Relaxed structures from a DFT study of these cases, among others:
- the reaction Hf(C2H5)3* + F* + C2H6(g) → Hf(C2H5)4* + HF(g) at a top Hf atom (originally bonded to 6 F) on HfF4(100)
- the reaction Hf(C2H5)4* → Hf vacancy + Hf(C2H5)4(g) at a top Hf atom (originally bonded to 6 F) on HfF4(100)
- the reaction Hf* + 4 F* → Hf vacancy + HfF4(g) at a top Hf atom (originally bonded to 6 F) on HfF4(100)
- the reaction Hf* + 4 F* + 4 C2H6(g) → Hf vacancy + Hf(C2H5)4(g) + 4 HF(g) at a top Hf atom (originally bonded to 6 F) on HfF4(100)
- the etch reaction HfF4(s) + 4 C2H6(g) → Hf(C2H5)4(g) + 4 HF(g) of bulk HfF4 (C2/c)
- the reaction Hf(C2H5)3* + F* + Zn(C2H5)2(g) → Hf(C2H5)4* + ZnF(C2H5)(g) at a top Hf atom (originally bonded to 6 F) on HfF4(100)
- the reaction Hf* + 4 F* + 4 Zn(C2H5)2(g) → Hf vacancy + Hf(C2H5)4(g) + 4 ZnF(C2H5)(g) at a top Hf atom (originally bonded to 6 F) on HfF4(100)
- a top Hf atom (originally bonded to 6 F) carrying 3 C2H5 (the surface has 3 F fewer) on HfF4(100)

They can include metastable forms and reference structures, such as a clean host or a free molecule. Learned potentials proposed many of the starting structures, and made any amorphous part.

A slab (8 C, 124 F, 20 H and 32 Hf atoms), relaxed in r2SCAN+rVV10 with the first 54 atoms held:
184
Lattice="12.5099 0 0 -3.1301 12.1119 0 0 0 32.5" pbc="T T F"
F 6.862 3.337 6
F -0.847 4.198 6.009
F -0.958 9.393 6
F 3.844 10.254 6.009
F 12.185 1.041 6.611
F 3.534 3.062 6.595
F 4.365 7.097 6.611
F 8.224 9.118 6.595
F 9.27 5.714 6.898
F 1.45 11.769 6.898
F 7.005 0.626 7.086
F -0.815 6.682 7.086
F 9.272 3.13 7.294
F 1.452 9.186 7.294
Hf 7.364 2.529 7.61
Hf 10.753 4.718 7.566
Hf -0.456 8.585 7.61
Hf 2.933 10.774 7.566
F 1.586 2.205 8.095
F 6.276 8.261 8.095
F 4.196 5.037 8.199
F 8.885 11.093 8.199
F 5.468 2.561 8.308
F 10.158 8.617 8.308
F 11.482 2.902 8.389
F 3.661 8.958 8.389
Hf -0.117 1.059 8.47
Hf 3.429 3.119 8.461
Hf 4.573 7.115 8.47
Hf 8.118 9.175 8.461
F 7.421 4.031 8.985
F -0.319 5.206 9.028
F -0.399 10.087 8.985
F 4.371 11.262 9.028
F 1.973 4.347 9.243
F 6.662 10.404 9.243
F 10.512 0.708 9.254
F 3.602 1.217 9.28
F 8.157 1.512 9.276
F 6.129 6.044 9.302
F 2.691 6.764 9.254
F 8.292 7.274 9.28
F 0.337 7.568 9.277
F -1.691 12.1 9.302
F 9.638 5.04 9.384
F 1.818 11.096 9.384
F 0.243 1.979 10.409
F 4.248 3.604 10.396
Hf 7.881 5.522 10.368
Hf 1.084 5.927 10.354
F 4.932 8.034 10.41
F 8.938 9.661 10.396
Hf 0.06 11.578 10.368
Hf 5.774 11.983 10.354
F -0.702 6.394 11.347
F 7.176 0.29 11.422
F 2.284 0.972 11.44
F 6.294 4.601 11.45
F 2.795 5.402 11.41
F 0.827 9.923 11.403
F 5.294 10.24 11.44
F -1.538 10.686 11.418
F 7.448 11.441 11.429
F 4.634 0.407 11.534
F 9.49 1.528 11.48
F 8.695 3.926 11.455
F 0.614 4.219 11.485
F 9.343 6.432 11.51
F 6.973 6.973 11.537
F 1.602 7.52 11.57
F -0.024 0.4 12.341
Hf 0.928 2.254 12.326
Hf 4.384 4.435 12.316
Hf 5.594 8.345 12.345
Hf 9.06 10.484 12.332
F 2.786 3.11 12.372
F 4.703 6.445 12.359
F 7.474 9.12 12.39
F 5.171 2.6 12.725
F 3.595 8.588 12.738
F 9.875 8.609 12.718
F 11.448 2.6 12.761
F 2.564 10.801 12.911
F 7.573 2.058 13.003
Hf 5.963 0.727 13.134
Hf 9.436 2.836 13.113
Hf 10.683 6.762 13.062
F -0.257 8.13 13.132
Hf 1.609 8.975 13.109
F 10.316 4.765 13.162
F -0.088 5.725 13.704
F 1.754 1.139 13.871
F 8.038 4.195 13.928
F 5.543 9.724 13.919
F 0.24 10.345 13.869
F -2.155 10.785 13.894
F 9.688 0.914 13.961
F 0.975 3.501 14.036
F 5.637 4.832 14.026
F 3.146 4.929 14.012
F 8.715 6.657 13.982
F 7.847 10.94 13.996
F 4.186 0.489 14.131
F 6.268 7.29 14.09
F 4.345 11.861 14.099
F 1.927 7.105 14.163
F 6.153 1.765 14.966
Hf 1.365 5.268 15.017
Hf 7.238 5.693 15.013
F -1.593 7.246 15.033
F 2.273 9.443 14.989
F 10.005 3.12 15.061
Hf -0.695 11.712 15.113
Hf 6.098 11.329 15.153
F 0.607 0.083 15.92
F -0.307 4.39 15.985
F 6.963 9.613 16.02
F -1.176 9.83 16.012
F 8.973 5.288 16.114
F 8.352 0.89 16.15
F 2.778 1.314 16.196
F 6.702 4.145 16.242
F 0.659 6.691 16.304
F 4.545 10.537 16.284
F 0.881 11.206 16.317
F 2.31 4.176 16.418
F 7.47 11.994 16.503
F 7.013 6.981 16.578
F 9.462 8.314 16.795
Hf 6.832 2.081 16.942
F 4.795 2.726 16.943
Hf 10.43 4.042 17.003
Hf -0.97 8.007 16.97
Hf 2.593 10.114 17.016
F 6.051 0.199 17.074
F 11.297 2.184 17.093
F 3.379 8.386 17.093
F 8.66 3.031 17.348
F 0.836 8.94 17.316
F -1.564 6.069 17.394
Hf 12.201 0.377 17.843
Hf 7.625 8.648 17.782
Hf 3.003 2.564 17.888
F 1.047 2.056 18.032
F 8.454 10.441 18.21
F -1.77 11.642 18.257
F 5.925 9.053 18.502
H 7.714 0.084 18.66
F 6.525 2.333 18.775
F -1.3 8.36 18.77
F 10.632 3.995 18.861
F 2.644 10.367 18.906
F 3.654 1.229 19.02
F 3.055 4.072 19.01
H 6.21 11.583 18.951
F 8.214 7.419 19.078
C 5.286 11.898 19.449
H 3.783 7.868 19.461
F 11.565 0.785 19.555
H 9.038 1.867 19.917
C 8.681 0.956 20.409
C 3.974 8.188 20.49
H 4.921 7.705 20.781
Hf 4.345 10.347 20.807
H 7.603 10.661 20.935
H 7.774 1.237 20.954
H 9.439 0.69 21.147
H 1.872 8.072 21.083
H 7.264 8.926 21.058
H 5.499 0.047 21.219
C 2.849 7.717 21.423
H 2.788 6.626 21.498
C 7.306 9.863 21.625
H 1.798 10.6 21.768
C 2.653 11.289 21.834
H 8.127 9.749 22.34
C 5.958 10.169 22.296
H 2.976 8.09 22.447
H 6.034 11.082 22.901
H 5.705 9.364 23.001
C 2.885 11.717 23.287
H 6.824 0.336 23.367
H 5.128 0.06 23.739
H 3.165 10.868 23.917

A slab (8 C, 124 F, 20 H and 32 Hf atoms), relaxed in r2SCAN+rVV10 with the first 54 atoms held:
184
Lattice="12.5099 0 0 -3.1301 12.1119 0 0 0 32.5" pbc="T T F"
F 6.862 3.337 6
F -0.847 4.198 6.009
F -0.958 9.393 6
F 3.844 10.254 6.009
F 12.185 1.041 6.611
F 3.534 3.062 6.595
F 4.365 7.097 6.611
F 8.224 9.118 6.595
F 9.27 5.714 6.898
F 1.45 11.769 6.898
F 7.005 0.626 7.086
F -0.815 6.682 7.086
F 9.272 3.13 7.294
F 1.452 9.186 7.294
Hf 7.364 2.529 7.61
Hf 10.753 4.718 7.566
Hf -0.456 8.585 7.61
Hf 2.933 10.774 7.566
F 1.586 2.205 8.095
F 6.276 8.261 8.095
F 4.196 5.037 8.199
F 8.885 11.093 8.199
F 5.468 2.561 8.308
F 10.158 8.617 8.308
F 11.482 2.902 8.389
F 3.661 8.958 8.389
Hf -0.117 1.059 8.47
Hf 3.429 3.119 8.461
Hf 4.573 7.115 8.47
Hf 8.118 9.175 8.461
F 7.421 4.031 8.985
F -0.319 5.206 9.028
F -0.399 10.087 8.985
F 4.371 11.262 9.028
F 1.973 4.347 9.243
F 6.662 10.404 9.243
F 10.512 0.708 9.254
F 3.602 1.217 9.28
F 8.157 1.512 9.276
F 6.129 6.044 9.302
F 2.691 6.764 9.254
F 8.292 7.274 9.28
F 0.337 7.568 9.277
F -1.691 12.1 9.302
F 9.638 5.04 9.384
F 1.818 11.096 9.384
F 0.243 1.979 10.409
F 4.248 3.604 10.396
Hf 7.881 5.522 10.368
Hf 1.084 5.927 10.354
F 4.932 8.034 10.41
F 8.938 9.661 10.396
Hf 0.06 11.578 10.368
Hf 5.774 11.983 10.354
F -0.704 6.387 11.342
F 7.182 0.298 11.432
F 8.691 3.92 11.45
F 6.292 4.602 11.449
F 2.794 5.399 11.41
F 0.823 9.934 11.422
F 5.29 10.24 11.436
F -1.539 10.682 11.414
F 7.445 11.44 11.429
F 4.647 0.415 11.514
F 2.288 0.963 11.457
F 9.483 1.528 11.484
F 0.615 4.217 11.484
F 9.342 6.432 11.509
F 6.973 6.973 11.538
F 1.605 7.52 11.571
F -0.024 0.398 12.327
Hf 0.926 2.254 12.328
Hf 4.383 4.435 12.317
Hf 5.595 8.346 12.342
Hf 9.062 10.485 12.329
F 2.788 3.105 12.377
F 4.702 6.447 12.358
F 7.474 9.122 12.388
F 5.176 2.603 12.732
F 3.597 8.591 12.729
F 9.875 8.612 12.719
F 11.445 2.596 12.762
F 2.554 10.805 12.916
F 7.568 2.056 13.043
Hf 5.953 0.723 13.132
Hf 9.433 2.84 13.11
Hf 10.686 6.764 13.058
F -0.257 8.128 13.104
Hf 1.614 8.969 13.122
F 10.321 4.766 13.153
F -0.087 5.734 13.708
F 1.707 1.148 13.898
F 8.037 4.213 13.908
F 5.546 9.727 13.912
F 0.25 10.299 13.934
F -2.143 10.793 13.89
F 9.691 0.917 13.965
F 0.972 3.511 14.029
F 5.634 4.838 14.024
F 3.145 4.933 14.014
F 8.72 6.666 13.983
F 7.856 10.946 13.994
F 4.132 0.489 14.071
F 6.269 7.295 14.089
F 4.343 11.858 14.1
F 1.922 7.112 14.176
F 6.099 1.704 14.99
Hf 1.364 5.264 15.024
Hf 7.239 5.699 15.007
F -1.586 7.272 15.023
F 2.341 9.442 14.987
F 9.994 3.129 15.053
Hf 6.101 11.33 15.144
Hf -0.698 11.716 15.119
F 0.617 0.06 15.975
F -0.313 4.388 15.971
F 6.976 9.616 16.001
F 8.967 5.293 16.108
F -1.202 9.876 16.059
F 8.346 0.891 16.165
F 2.768 1.323 16.205
F 6.694 4.135 16.22
F 0.654 6.666 16.318
F 4.569 10.537 16.286
F 0.923 11.256 16.288
F 2.305 4.163 16.425
F 7.448 11.999 16.516
F 7.01 6.974 16.582
F 9.463 8.313 16.806
Hf 6.83 2.088 16.943
F 4.801 2.714 16.992
Hf 10.431 4.049 16.997
Hf -0.972 8.013 16.965
Hf 2.608 10.123 17.013
F 11.31 2.195 17.053
F 6.122 0.19 17.178
F 3.4 8.409 17.183
F 0.836 8.945 17.18
F 8.664 3.039 17.329
F 10.937 6.072 17.386
Hf 7.609 8.652 17.778
Hf 12.164 0.392 17.867
Hf 2.985 2.555 17.908
F 1.025 2.065 18.079
F 8.41 10.452 18.22
F -1.84 11.674 18.399
F 5.907 9.03 18.489
F 6.616 2.328 18.786
F -1.251 8.369 18.77
F 10.647 3.983 18.851
F 2.389 10.347 18.886
F 3.65 1.217 19.027
F 3.076 4.064 19.025
H 4.775 11.404 18.963
F 8.222 7.477 19.112
H 1.46 7.865 19.356
F 11.319 0.804 19.487
H 8.584 0.742 19.717
H 2.269 6.367 19.813
C 5.016 11.869 19.927
H 3.921 8.255 20.011
H 0.127 10.812 20.101
C 1.952 7.347 20.186
H 6.182 0.523 20.427
H 5.815 11.262 20.361
C 3.113 8.175 20.753
C 3.798 11.939 20.847
H 1.179 7.167 20.939
C 0.37 10.64 21.157
Hf 2.528 10.207 21.397
H -0.204 9.748 21.451
H 3.551 7.655 21.617
H 2.011 0.014 21.817
H 7.224 0.278 21.807
H 3.657 0.626 21.77
C -0.073 11.849 21.993
H 0.027 11.658 23.064
C 2.771 10.129 23.583
H 4.929 10.505 23.617
H 4.506 8.802 23.699
H 2.064 9.4 24.006
C 4.202 9.799 24.03
H 2.465 11.102 23.995
H 4.326 9.823 25.117

A molecule (8 C, 20 H and 1 Hf atoms), relaxed in r2SCAN+rVV10:
29
pbc="F F F"
Hf -0.197 0.009 0.011
C -1.56 -1.094 -1.311
C -1.892 -2.529 -0.881
H -2.485 -0.503 -1.39
H -1.125 -1.088 -2.322
H -2.345 -2.556 0.115
H -2.594 -3.023 -1.559
H -0.998 -3.156 -0.837
C 1.023 -1.465 1.093
C 1.948 -2.06 0.018
H 0.369 -2.248 1.501
H 1.605 -1.077 1.936
H 2.702 -1.339 -0.311
H 1.395 -2.369 -0.878
H 2.488 -2.948 0.361
C -1.393 1.271 1.353
C -1.599 2.717 0.882
H -0.925 1.255 2.349
H -2.368 0.777 1.482
H -2.078 2.756 -0.1
H -0.65 3.252 0.791
H -2.228 3.299 1.562
C 1.168 1.327 -1.101
C 2.16 1.839 -0.043
H 0.606 2.168 -1.528
H 1.7 0.854 -1.933
H 1.648 2.256 0.834
H 2.814 2.633 -0.418
H 2.811 1.041 0.324
